Relaxed structures: bilayer In2Se5

The layers stand free in vacuum.

The bilayer (4 In and 10 Se atoms), relaxed in r2SCAN+rVV10:
14
Lattice="4.0754 -0.0159 0 -2.0683 7.7149 0 0 0 25.92" pbc="T T F"
Se -0.099 3.448 7.996
Se -1.864 7.431 8.302
In 0.184 5.84 8.823
Se 2.496 2.936 9.806
In 0.211 0.026 10.989
Se 0.16 6.142 11.486
Se -0.113 2.473 11.652
Se 2.267 4.288 14.24
Se 0.575 0.267 14.451
In 2.642 1.876 14.933
Se 0.814 4.768 16.081
In -1.476 7.646 17.125
Se 2.616 1.52 17.61
Se 2.275 5.244 17.924

One layer alone (2 In and 5 Se atoms), relaxed in r2SCAN+rVV10:
7
Lattice="4.0754 -0.0159 0 -2.0683 7.7149 0 0 0 25.92" pbc="T T F"
Se 2.312 4.284 14.216
Se 0.55 0.317 14.446
In 2.611 1.889 15.011
Se 0.833 4.755 16.049
In -1.5 7.642 17.096
Se 2.596 1.498 17.663
Se 2.311 5.225 17.883
